Relaxed crystal structures

BaZn(CO3)2 (R-3), relaxed in r2SCANh:
{"group": "R-3", "cell": {"a": 5.003, "c": 17.071}, "sites": [["Ba", "3a", 0, 0, 0], ["Zn", "3b", 0, 0, 0.5], ["C", "6c", 0, 0, 0.2377], ["O", "18f", 0.0445, 0.4677, 0.9069]]}

BaPb(BO3)2 (R-3), relaxed in r2SCANh:
{"group": "R-3", "cell": {"a": 5.091, "c": 18.167}, "sites": [["Ba", "3a", 0, 0, 0], ["Pb", "3b", 0, 0, 0.5], ["B", "6c", 0, 0, 0.2328], ["O", "18f", 0.0462, 0.2896, 0.2367]]}

Ba2BiScO6 (Fm-3m), relaxed in r2SCANh:
{"group": "Fm-3m", "cell": {"a": 8.357}, "sites": [["Ba", "8c", 0.25, 0.25, 0.25], ["Bi", "4a", 0, 0, 0], ["Sc", "4b", 0.5, 0.5, 0.5], ["O", "24e", 0.2493, 0, 0]]}

BaCd(CO3)2 (R-3), relaxed in r2SCANh:
{"group": "R-3", "cell": {"a": 5.163, "c": 17.958}, "sites": [["Ba", "3a", 0, 0, 0], ["Cd", "3b", 0, 0, 0.5], ["C", "6c", 0, 0, 0.2423], ["O", "18f", 0.0614, 0.2732, 0.2441]]}

Ba2PrSbO6 (R-3), relaxed in r2SCANh:
{"group": "R-3", "cell": {"a": 6.101, "c": 14.798}, "sites": [["Ba", "6c", 0, 0, 0.2514], ["Pr", "3a", 0, 0, 0], ["Sb", "3b", 0, 0, 0.5], ["O", "18f", 0.03, 0.4695, 0.244]]}

Ba2CdTeO6 (R-3), relaxed in r2SCANh:
{"group": "R-3", "cell": {"a": 5.907, "c": 14.443}, "sites": [["Ba", "6c", 0, 0, 0.25], ["Cd", "3a", 0, 0, 0], ["Te", "3b", 0, 0, 0.5], ["O", "18f", 0.0271, 0.4977, 0.2434]]}

Ba2BiSbO6 (R-3), relaxed in r2SCANh:
{"group": "R-3", "cell": {"a": 6.062, "c": 14.698}, "sites": [["Ba", "6c", 0, 0, 0.2509], ["Bi", "3a", 0, 0, 0], ["Sb", "3b", 0, 0, 0.5], ["O", "18f", 0.0272, 0.4696, 0.2446]]}

Ba2BiNbO6 (R-3), relaxed in r2SCANh:
{"group": "R-3", "cell": {"a": 6.079, "c": 14.684}, "sites": [["Ba", "6c", 0, 0, 0.2511], ["Bi", "3a", 0, 0, 0], ["Nb", "3b", 0, 0, 0.5], ["O", "18f", 0.0295, 0.4625, 0.2445]]}
